Relaxed structures from a DFT study of La on Al's site in a stack of amorphous Al2O3 between Mo(110) electrodes with 6.2 more O per nm²

They can include metastable forms and reference structures, such as a clean host or a free molecule. Learned potentials proposed many of the starting structures, and made any amorphous part.

A periodic cell (Al66Mo80O113), relaxed in r2SCAN:
259
Lattice="10.3305 0 0 -0.961 10.8722 0 -0.2995 -0.2662 28.168" pbc="T T T"
Mo 4.27 1.674 0.033
Mo 9.398 2.94 0.005
Mo 6.52 3.83 0.037
Mo 8.802 5.796 0.003
Mo 3.43 9.898 0.03
Mo 6.905 1.097 0.098
Mo 1.067 5.267 0.093
Mo 3.592 7.202 0.12
Mo 0.858 10.592 0.061
Mo 2.699 3.405 2.147
Mo -0.439 9.538 2.115
Mo 7.276 10.143 2.12
Mo 2.956 0.685 2.19
Mo 0.307 1.368 2.242
Mo 7.951 1.988 2.206
Mo 5.32 2.688 2.243
Mo 0.013 4.051 2.235
Mo 7.702 4.754 2.18
Mo 5.075 5.426 2.241
Mo 2.439 6.116 2.196
Mo -0.217 6.855 2.21
Mo 7.463 7.495 2.151
Mo 4.842 8.14 2.167
Mo 4.623 10.804 2.219
Mo 2.169 8.846 2.251
Mo 9.406 0.341 4.404
Mo 4.144 1.687 4.447
Mo 1.497 2.378 4.433
Mo 9.168 3.082 4.446
Mo 3.887 4.414 4.426
Mo 1.234 5.124 4.439
Mo 6.288 6.457 4.398
Mo 3.636 7.146 4.442
Mo 1 7.828 4.402
Mo 8.67 8.516 4.421
Mo 6.043 9.183 4.438
Mo 3.424 9.85 4.446
Mo 0.758 10.526 4.44
Mo 6.805 1.01 4.452
Mo 6.542 3.709 4.452
Mo 8.918 5.786 4.452
Mo 2.68 3.371 6.638
Mo 5.05 5.393 6.617
Mo 7.467 7.518 6.613
Mo -0.458 9.537 6.604
Mo 2.957 0.644 6.706
Mo 0.283 1.373 6.651
Mo 7.981 1.99 6.699
Mo 5.361 2.654 6.669
Mo 0.019 4.072 6.694
Mo 7.692 4.761 6.667
Mo 2.422 6.091 6.651
Mo -0.246 6.814 6.705
Mo 4.85 8.095 6.694
Mo 2.2 8.799 6.708
Mo 7.23 10.203 6.728
Mo 4.649 10.776 6.777
Mo 8.798 5.921 8.751
Mo 6.109 6.172 8.793
Mo 0.953 7.944 8.805
Mo 9.661 0.452 8.86
Mo 4.181 1.588 8.858
Mo 1.558 2.335 8.904
Mo 9.201 3.277 8.887
Mo 6.615 3.545 8.889
Mo 3.906 4.229 8.852
Mo 1.324 5.087 8.857
Mo 8.727 8.725 8.889
Mo 6.013 8.77 8.939
Mo 0.877 10.503 8.874
Mo 3.529 9.669 8.976
Mo 6.845 1.06 9.146
Mo 3.542 7.064 9.063
O 7.448 7.375 10.032
O -0.328 4.95 10.118
O 7.125 10.27 10.132
O 2.605 1.086 10.224
O 1.686 6.638 10.245
O 4.985 0.32 10.28
O -0.083 2.123 10.273
O 2.299 3.822 10.273
O 4.532 5.658 10.271
O 4.518 8.451 10.543
O 6.47 4.18 10.896
Al 0.188 6.497 11.374
O 7.246 1.418 11.456
Al 3.686 0.382 11.631
Al 5.241 5.103 11.839
Al 7.538 7.201 11.801
Al 8.121 -0.072 11.881
Al 2.68 3.216 11.863
Al -0.152 2.145 12.046
Al 7.242 3.057 11.998
O 8.871 6.156 12.103
O 0.388 8.184 12.104
O 9.831 0.408 12.247
O 3.982 2.078 12.19
O 5.875 6.737 12.314
O 7.911 8.859 12.339
Al 4.579 8.099 12.406
O 1.27 10.446 12.408
O 8.912 3.329 12.515
Al -0.425 9.784 12.484
O 3.655 9.868 12.623
O 3.618 4.563 12.727
O 0.817 5.479 12.735
O 3.033 7.264 12.733
Al 1.974 8.789 12.806
O 1.318 2.715 12.874
O 6.058 3.854 13.241
Al 9.482 4.862 13.367
Al 2.402 5.759 13.444
O 6.528 10.531 13.601
Al 4.627 2.76 13.748
Al 7.674 9.256 14.081
Al 4.722 10.429 14.056
O 5.055 8.545 14.181
O 5.517 1.335 14.253
O -0.902 9.581 14.281
O 8.078 5.453 14.384
O 1.69 8.533 14.525
O 3.188 2.377 14.788
Al 1.574 3.166 14.802
O -0.102 3.909 14.769
Al 6.645 4.452 14.87
O 2.1 5.095 15.095
O 7.373 7.966 15.218
Al 0.119 8.725 15.444
O -0.228 6.966 15.519
O 3.588 10.456 15.518
O 5.315 3.394 15.743
O 7.824 3.382 15.692
O 5.778 5.825 15.721
Al 8.377 6.57 15.678
Al 5.558 7.683 15.722
Al 4.476 1.417 15.821
Al 2.75 9.004 15.859
Al 0.881 5.759 16.298
O 0.913 2.38 16.382
Al 9.553 3.261 16.35
O 3.856 7.761 16.415
O 1.26 9.428 16.686
Al 6.92 2.571 16.943
O 6.027 1.03 17.051
O 9.124 9.192 17.137
Al 5.133 4.707 17.184
O 6.173 8.971 17.196
O -0.313 4.777 17.265
O 3.569 1.733 17.41
O 8.109 6.572 17.415
O 8.609 2.246 17.603
O 1.667 6.742 17.554
Al 1.859 1.89 17.791
Al 7.748 8.299 17.755
O 3.469 4.895 17.858
Al 3.546 6.817 17.896
Al 0.203 9.722 17.986
Al 5.475 10.368 18.007
O 5.337 6.41 18.137
O 5.878 3.358 18.156
Al 4.907 1.499 18.56
O 1.486 0.398 18.679
O 3.875 10.416 18.75
Al 9.099 5.313 18.787
O 1.683 3.021 19.142
O 7.403 0.343 19.22
Al 1.264 7.174 19.243
Al 8.503 1.84 19.298
O 3.086 7.9 19.343
Al 2.828 4.331 19.41
Al 6.346 6.651 19.549
O 0.478 8.864 19.503
O -0.4 6.638 19.636
O 7.576 8.093 19.55
O 7.518 5.367 19.714
O 9.444 3.767 19.818
O 2.111 5.796 20.102
O 9.9 1.228 20.151
O 5.036 1.63 20.265
Al 3.37 9.511 20.337
Al 1.499 -0.136 20.458
O 7.407 2.454 20.525
Al 0.529 2.769 20.512
Al 9.178 8.073 20.506
O 5.067 6.614 20.747
O 3.691 3.821 20.82
Al 6.572 0.715 20.896
Al 7.751 4.129 20.954
Al 3.324 6.713 21.032
O 2.163 10.593 21.108
O 4.886 9.869 21.178
O -0.82 9.772 21.348
Al 5.086 2.866 21.579
O 1.364 1.241 21.672
O 2.738 8.169 21.771
Al 9.726 0.563 21.878
O 1.105 3.814 21.928
O 6.127 4.393 21.927
O 8.003 -0.096 22.005
O 9.056 7.558 22.229
O 8.802 4.748 22.272
Al 5.434 6.008 22.439
O 6.106 1.623 22.466
O 9.196 2.203 22.453
Al 2.802 4.042 22.463
Al 5.964 9.352 22.468
O 3.567 5.689 22.569
Al 2.907 0.799 22.741
O 6.325 7.606 22.666
O 3.743 2.51 22.896
Al -0.318 3.678 22.979
Al 7.643 1.919 23.215
Al -0.991 9.122 23.218
Al 8.926 6.152 23.27
Al 2.235 8.551 23.389
O -0.06 0.055 23.563
O 2.788 10.197 23.684
O 0.52 8.483 23.886
O 0.069 5.639 24.188
O 5.379 9.312 24.164
O 7.401 3.342 24.318
O 5.293 6.044 24.357
O 7.94 8.976 24.388
O 2.312 1.325 24.458
O 0.205 2.967 24.485
O 2.617 4.274 24.544
O 7.682 6.189 24.467
O 7.591 0.905 24.647
O 2.535 7.285 24.631
Al 6.584 7.7 24.551
Al 0.602 1.224 24.739
Al 3.576 5.844 24.89
Al 4.097 10.277 24.922
Al 3.657 2.519 25.004
Al 6.56 4.797 24.979
Al 0.728 7.16 25.176
O 4.947 1.125 25.338
O 5.172 3.555 25.318
Al 0.918 4.366 25.349
Al 7.648 10.511 25.271
Al 6.417 2.17 25.373
O -0.249 0.357 26.048
O 1.235 5.848 26.379
O -0.363 7.956 26.422
O 6.583 7.736 26.457
O 4.128 9.442 26.48
O 4.027 5.787 26.681
O 2.998 2.645 26.808
O 6.98 4.965 26.783
O 7.251 2.324 26.946
O 0.371 3.458 26.879
O 6.811 10.415 26.906
Mo 5.842 6.344 27.927
Mo 8.361 7.885 27.852
Mo 5.676 8.929 27.956
Mo 9.387 0.258 28.091
Mo 1.368 2.157 28.146
Mo 3.816 4.195 28.114
Mo 0.68 7.522 28.145

A periodic cell (Al65LaMo80O113), relaxed in HSE06:
259
Lattice="10.3305 0 0 -0.961 10.8722 0 -0.2995 -0.2662 28.168" pbc="T T T"
Mo 9.486 2.884 0.041
Mo 4.194 4.383 0.012
Mo 8.87 5.785 0.046
Mo 1.032 7.736 0.012
Mo 4.321 1.649 0.092
Mo 6.568 3.797 0.103
Mo 1.097 5.231 0.126
Mo 3.518 9.835 0.1
Mo 0.927 10.568 0.111
Mo 6.986 1.079 0.171
Mo 3.665 7.193 0.212
Mo 3.015 0.661 2.207
Mo 7.997 1.959 2.245
Mo 2.76 3.373 2.162
Mo 7.747 4.735 2.217
Mo 2.487 6.088 2.228
Mo -0.162 6.829 2.244
Mo 7.518 7.475 2.202
Mo 4.892 8.116 2.225
Mo -0.372 9.516 2.152
Mo 7.331 10.118 2.169
Mo 0.366 1.347 2.27
Mo 5.375 2.656 2.287
Mo 0.061 4.018 2.255
Mo 5.12 5.393 2.288
Mo 2.207 8.818 2.293
Mo 4.67 10.775 2.259
Mo 9.458 0.324 4.426
Mo 3.939 4.395 4.44
Mo 6.336 6.439 4.424
Mo 1.054 7.806 4.407
Mo 8.717 8.494 4.444
Mo 6.863 0.997 4.482
Mo 4.19 1.67 4.464
Mo 1.545 2.356 4.452
Mo 9.226 3.062 4.464
Mo 6.591 3.691 4.475
Mo 1.293 5.099 4.455
Mo 8.973 5.761 4.469
Mo 3.687 7.126 4.468
Mo 6.093 9.169 4.468
Mo 3.476 9.833 4.466
Mo 0.803 10.504 4.459
Mo 5.106 5.387 6.64
Mo 2.468 6.067 6.649
Mo 7.521 7.499 6.612
Mo -0.401 9.513 6.59
Mo 2.998 0.628 6.712
Mo 0.317 1.344 6.67
Mo 8.018 1.97 6.704
Mo 5.397 2.646 6.676
Mo 2.721 3.355 6.651
Mo 0.059 4.04 6.7
Mo 7.735 4.743 6.659
Mo -0.196 6.777 6.693
Mo 4.902 8.091 6.701
Mo 2.248 8.787 6.708
Mo 7.283 10.182 6.731
Mo 4.683 10.77 6.779
Mo 8.861 5.862 8.717
Mo 4.19 1.6 8.848
Mo 3.913 4.233 8.845
Mo 1.352 5.068 8.847
Mo 6.151 6.19 8.808
Mo 1.013 7.916 8.771
Mo 8.832 8.615 8.839
Mo 9.666 0.338 8.852
Mo 1.585 2.321 8.894
Mo 9.239 3.258 8.858
Mo 6.644 3.563 8.854
Mo 6.065 8.805 8.919
Mo 0.877 10.505 8.854
Mo 3.594 7.092 9.029
Mo 3.574 9.688 8.953
Mo 6.831 1.077 9.12
O 7.443 7.471 10
O -0.296 4.905 10.089
O 6.998 10.397 10.13
O 2.626 1.067 10.177
O -0.069 2.11 10.237
O 4.545 5.679 10.216
O 1.729 6.629 10.202
O 4.992 0.341 10.255
O 2.313 3.81 10.251
O 4.528 8.477 10.484
O 6.511 4.304 10.83
Al 0.175 6.559 11.299
O 7.231 1.542 11.443
Al 3.676 0.434 11.616
Al 5.23 5.148 11.801
Al 7.52 7.266 11.763
Al 8.068 0.04 11.863
Al 7.259 3.178 11.946
Al 2.666 3.281 11.881
Al -0.184 2.215 12.006
O 8.855 6.216 12.037
O 0.355 8.252 12.018
O 9.789 0.477 12.235
O 3.948 2.127 12.194
O 5.857 6.791 12.264
O 7.875 8.915 12.313
Al 4.562 8.146 12.35
Al -0.462 9.845 12.435
O 1.245 10.494 12.391
O 8.919 3.424 12.52
O 3.627 9.902 12.569
O 3.595 4.646 12.679
O 0.795 5.579 12.694
O 3.019 7.323 12.656
Al 1.94 8.826 12.729
O 1.259 2.818 12.865
O 6.029 3.914 13.158
Al 9.466 4.994 13.342
Al 2.382 5.838 13.401
O 6.47 10.593 13.558
Al 4.61 2.82 13.797
Al 7.624 9.329 14.042
Al 4.669 10.451 14.018
O 5.025 8.59 14.133
O -0.946 9.625 14.229
O 5.412 1.339 14.271
O 8.028 5.564 14.341
O 1.625 8.46 14.432
O 3.117 2.443 14.741
Al 1.519 3.257 14.752
O -0.107 4.196 14.84
Al 6.63 4.53 14.774
O 2.106 5.163 15.042
O 7.31 8.1 15.246
Al 0.065 8.71 15.327
O 3.488 10.389 15.434
O 7.788 3.331 15.471
O -0.352 7.001 15.504
O 5.282 3.541 15.605
O 5.819 5.951 15.673
Al 8.241 6.651 15.692
Al 5.503 7.794 15.704
Al 4.292 1.294 15.786
Al 2.652 8.95 15.779
O 0.696 2.378 16.215
Al 0.73 5.709 16.178
Al 9.409 3.309 16.311
O 3.786 7.758 16.365
O 1.153 9.433 16.558
Al 6.786 2.589 16.714
O 5.871 1.068 16.942
Al 5.151 4.869 17.066
O 3.263 1.617 17.204
O 6.048 9.094 17.235
O 9.013 9.214 17.198
O -0.474 4.811 17.272
O 7.985 6.64 17.442
O 8.405 2.304 17.55
O 1.578 6.678 17.495
Al 1.598 1.815 17.619
O 3.451 4.885 17.765
Al 3.458 6.798 17.83
Al 7.613 8.39 17.787
Al 0.155 9.702 17.913
O 6.072 3.654 17.952
Al 5.222 10.472 18.016
O 5.257 6.472 18.11
O 1.276 0.393 18.621
Al 8.93 5.42 18.739
O 1.444 3.026 18.925
O 3.719 10.263 18.885
La 4.664 1.948 19.033
Al 2.568 4.353 19.203
Al 1.195 7.18 19.186
O 6.939 0.597 19.337
Al 8.123 2.093 19.29
O 3.075 7.736 19.354
O 0.726 8.921 19.365
Al 6.217 6.709 19.553
O -0.508 6.751 19.591
O 7.407 8.152 19.58
O 9.189 3.77 19.809
O 7.473 5.544 19.844
O 9.434 1.258 20.042
O 1.954 5.74 20.058
Al 0.349 2.595 20.338
O 3.641 3.655 20.429
Al 3.306 9.341 20.406
Al 0.547 10.55 20.367
O 6.876 2.774 20.482
Al 8.936 7.977 20.588
O 5.03 6.598 20.806
Al 7.727 4.266 21.026
Al 3.262 6.61 20.954
Al 6.531 0.461 21.168
O 1.141 1.192 21.236
O 4.783 1.249 21.225
O -0.858 9.637 21.199
O 2.059 10.406 21.227
O 4.834 9.67 21.321
Al 9.698 0.489 21.696
O 1.169 3.696 21.737
O 2.711 8.039 21.775
Al 5.518 2.813 21.944
O 7.077 10.525 21.939
Al 2.909 3.909 22.064
O 6.198 4.476 22.156
O 8.894 4.711 22.336
O 9.022 7.5 22.314
O 9.254 2.181 22.379
O 3.513 5.528 22.408
Al 5.338 6 22.531
Al 6.007 9.198 22.544
Al 3.48 0.688 22.615
O 6.536 1.587 22.689
O 6.338 7.501 22.776
Al -0.147 3.617 22.87
O 3.965 2.761 22.959
Al -0.928 9.092 23.213
O 0.031 0.027 23.402
Al 8.942 6.092 23.387
Al 2.299 8.487 23.402
Al 7.972 2.017 23.509
O 3.039 10.077 23.674
O 0.589 8.471 23.902
O 2.51 1.286 24.194
O 0.107 5.643 24.285
O 5.554 9.279 24.278
O 0.339 2.917 24.407
O 5.214 5.964 24.416
O 7.509 3.376 24.51
O 8.07 8.945 24.452
Al 0.798 1.133 24.58
O 7.679 6.161 24.566
O 2.581 7.236 24.671
Al 6.679 7.709 24.653
O 7.814 0.918 24.825
O 2.677 4.247 24.836
Al 3.708 2.591 24.978
Al 4.246 10.235 24.991
Al 6.553 4.798 25.078
Al 3.567 5.794 25.107
Al 0.775 7.159 25.23
O 5.052 1.103 25.266
Al 0.954 4.338 25.391
Al 7.821 10.463 25.369
Al 6.489 2.142 25.474
O 5.252 3.52 25.451
O -0.008 0.304 25.986
O 1.282 5.869 26.47
O 6.649 7.707 26.548
O -0.312 7.953 26.481
O 4.241 9.478 26.568
O 4.119 5.775 26.836
O 3.052 2.539 26.85
O 0.392 3.434 26.891
O 7.023 4.949 26.889
O 7.319 2.3 27.043
O 6.968 10.363 26.991
Mo 8.443 7.841 27.913
Mo 5.921 6.326 28.031
Mo 5.758 8.909 28.036
Mo 9.494 0.261 28.122
Mo 1.423 2.138 28.159

A periodic cell (Al66Mo80O113), relaxed in HSE06:
259
Lattice="10.3305 0 0 -0.961 10.8722 0 -0.2995 -0.2662 28.168" pbc="T T T"
Mo 1.667 2.433 -0.001
Mo 9.422 2.921 0.035
Mo 8.806 5.821 0.012
Mo 0.971 7.774 0.006
Mo 6.917 1.12 0.134
Mo 4.268 1.69 0.053
Mo 6.523 3.837 0.062
Mo 1.051 5.279 0.121
Mo 3.451 9.866 0.067
Mo 0.862 10.601 0.107
Mo 3.61 7.203 0.157
Mo -0.431 9.544 2.139
Mo 7.273 10.141 2.142
Mo 2.962 0.681 2.186
Mo 7.943 1.982 2.218
Mo 2.707 3.396 2.153
Mo 0.006 4.046 2.237
Mo 7.695 4.762 2.191
Mo 2.436 6.111 2.207
Mo -0.218 6.858 2.227
Mo 7.466 7.498 2.172
Mo 4.838 8.136 2.185
Mo 4.613 10.798 2.227
Mo 0.306 1.367 2.256
Mo 5.318 2.687 2.257
Mo 5.072 5.418 2.258
Mo 2.16 8.836 2.271
Mo 9.408 0.344 4.402
Mo 4.146 1.686 4.447
Mo 1.499 2.374 4.429
Mo 9.172 3.086 4.447
Mo 3.89 4.413 4.42
Mo 1.24 5.125 4.441
Mo 6.287 6.458 4.4
Mo 3.637 7.144 4.444
Mo 1.004 7.825 4.394
Mo 8.666 8.516 4.431
Mo 6.043 9.186 4.438
Mo 3.428 9.846 4.442
Mo 0.753 10.522 4.445
Mo 6.812 1.017 4.453
Mo 6.545 3.708 4.451
Mo 8.922 5.782 4.455
Mo 0.28 1.376 6.641
Mo 2.681 3.372 6.63
Mo 5.057 5.396 6.611
Mo 2.416 6.083 6.634
Mo 7.472 7.524 6.595
Mo -0.461 9.53 6.589
Mo 2.958 0.636 6.693
Mo 7.975 1.986 6.677
Mo 5.358 2.65 6.66
Mo 0.015 4.063 6.684
Mo 7.688 4.768 6.659
Mo -0.255 6.809 6.699
Mo 4.851 8.098 6.679
Mo 2.191 8.79 6.704
Mo 7.225 10.203 6.704
Mo 4.642 10.767 6.762
Mo 8.79 5.903 8.719
Mo 9.661 0.444 8.826
Mo 4.168 1.588 8.835
Mo 3.862 4.23 8.829
Mo 1.314 5.083 8.833
Mo 6.078 6.194 8.774
Mo 0.953 7.948 8.777
Mo 0.857 10.515 8.836
Mo 1.558 2.333 8.879
Mo 9.196 3.287 8.86
Mo 6.604 3.532 8.86
Mo 8.697 8.747 8.867
Mo 5.996 8.752 8.911
Mo 3.53 9.673 8.944
Mo 3.538 7.073 9.033
Mo 6.815 1.104 9.121
O 7.452 7.357 9.988
O -0.336 4.928 10.072
O 7.204 10.21 10.078
O 4.972 0.314 10.24
O 2.602 1.071 10.173
O -0.09 2.113 10.228
O 2.28 3.817 10.24
O 4.537 5.653 10.217
O 1.675 6.631 10.202
O 4.489 8.443 10.501
O 6.436 4.146 10.867
Al 0.18 6.488 11.347
O 7.259 1.384 11.385
Al 3.672 0.358 11.591
Al 8.139 -0.109 11.826
Al 2.666 3.207 11.83
Al 5.227 5.092 11.8
Al 7.536 7.182 11.758
Al -0.157 2.127 12.005
Al 7.233 3.024 11.95
O 8.863 6.133 12.07
O 0.386 8.163 12.095
O 9.836 0.388 12.211
O 3.959 2.055 12.155
O 5.863 6.73 12.266
O 7.912 8.832 12.312
Al 4.563 8.089 12.379
O 1.266 10.424 12.374
O 8.898 3.301 12.484
Al -0.427 9.761 12.462
O 3.65 9.85 12.597
O 3.606 4.556 12.681
O 0.804 5.46 12.704
O 3.022 7.254 12.721
O 1.309 2.703 12.839
Al 1.965 8.776 12.796
O 6.051 3.83 13.221
Al 9.473 4.837 13.342
Al 2.386 5.743 13.414
O 6.519 10.504 13.542
Al 4.621 2.729 13.698
Al 7.663 9.235 14.048
Al 4.717 10.414 14.03
O 5.518 1.324 14.225
O 5.049 8.53 14.162
O -0.913 9.565 14.259
O 8.078 5.443 14.368
O 1.686 8.544 14.517
O -0.109 3.88 14.744
O 3.201 2.397 14.767
Al 1.574 3.168 14.791
Al 6.646 4.431 14.859
O 2.081 5.097 15.071
O 7.366 7.958 15.205
Al 0.111 8.73 15.44
O -0.229 6.969 15.516
O 3.596 10.461 15.5
O 7.835 3.386 15.697
O 5.783 5.809 15.72
Al 8.375 6.56 15.667
Al 5.559 7.674 15.713
Al 4.503 1.433 15.814
O 5.341 3.37 15.759
Al 2.754 9.012 15.847
Al 9.562 3.267 16.347
Al 0.886 5.774 16.295
O 0.931 2.395 16.383
O 3.864 7.771 16.417
O 1.263 9.432 16.676
Al 6.927 2.577 16.944
O 6.043 1.028 17.05
O 9.139 9.185 17.126
Al 5.149 4.705 17.19
O 6.193 8.981 17.204
O -0.303 4.785 17.256
O 3.585 1.728 17.407
O 8.114 6.57 17.405
O 8.616 2.265 17.611
O 1.681 6.745 17.554
Al 7.761 8.293 17.749
Al 1.876 1.892 17.791
O 3.487 4.902 17.863
Al 3.56 6.823 17.901
Al 0.212 9.722 17.982
Al 5.498 10.377 18.02
O 5.35 6.413 18.14
O 5.887 3.356 18.163
Al 4.927 1.502 18.561
O 1.484 0.4 18.678
Al 9.116 5.312 18.794
O 3.9 10.422 18.766
O 1.701 3.021 19.146
O 7.41 0.37 19.231
Al 1.278 7.18 19.244
Al 8.513 1.872 19.313
Al 2.842 4.336 19.412
O 3.095 7.908 19.353
O 7.594 8.088 19.545
O 0.482 8.866 19.5
O -0.384 6.64 19.641
Al 6.361 6.651 19.552
O 7.538 5.371 19.724
O 9.462 3.768 19.824
O 2.13 5.804 20.1
O 9.901 1.239 20.168
O 5.05 1.642 20.267
Al 3.38 9.526 20.355
Al 1.499 -0.133 20.464
O 7.418 2.472 20.546
Al 0.549 2.765 20.519
Al 9.186 8.073 20.514
O 3.699 3.822 20.823
O 5.087 6.625 20.756
Al 6.581 0.728 20.906
Al 7.755 4.143 20.979
Al 3.339 6.727 21.032
O 2.161 10.597 21.12
O 4.892 9.885 21.2
O -0.817 9.771 21.35
Al 5.094 2.873 21.584
O 1.371 1.249 21.673
O 2.752 8.175 21.788
Al 9.723 0.565 21.891
O 1.112 3.814 21.94
O 6.13 4.406 21.938
O 8.003 -0.091 22.028
O 9.049 7.561 22.245
O 8.814 4.749 22.299
O 6.107 1.632 22.472
O 9.191 2.196 22.49
Al 2.814 4.052 22.458
Al 5.426 6.017 22.459
Al 5.955 9.37 22.503
O 3.569 5.695 22.56
O 6.299 7.621 22.705
Al 2.901 0.811 22.759
O 3.742 2.523 22.907
Al -0.309 3.667 22.989
Al 7.631 1.924 23.244
Al -0.992 9.125 23.235
Al 8.926 6.157 23.299
Al 2.236 8.55 23.406
O -0.037 0.054 23.562
O 2.777 10.202 23.71
O 0.519 8.478 23.903
O 0.06 5.66 24.235
O 5.374 9.335 24.2
O 7.371 3.344 24.346
O 5.276 6.04 24.383
O 7.932 8.99 24.407
O 2.302 1.346 24.471
O 0.203 2.983 24.509
O 7.665 6.191 24.482
O 2.618 4.288 24.582
Al 6.58 7.707 24.577
O 7.567 0.91 24.678
O 2.535 7.289 24.658
Al 0.588 1.229 24.75
Al 4.087 10.3 24.948
Al 3.642 2.54 25.031
Al 6.545 4.804 25.012
Al 3.571 5.849 24.95
Al 0.728 7.171 25.211
Al 7.615 10.511 25.307
O 4.925 1.148 25.36
Al 6.402 2.182 25.411
O 5.158 3.57 25.371
Al 0.913 4.381 25.379
O -0.276 0.367 26.053
O 1.242 5.86 26.419
O 6.58 7.74 26.494
O -0.358 7.966 26.464
O 4.141 9.511 26.527
O 4.042 5.796 26.734
O 6.984 4.97 26.825
O 2.984 2.656 26.853
O 0.364 3.467 26.915
O 7.25 2.333 26.98
O 6.817 10.421 26.959
Mo 8.369 7.865 27.878
Mo 5.848 6.353 27.961
Mo 5.678 8.932 27.99
Mo 9.395 0.283 28.1
Mo 3.847 4.181 28.138
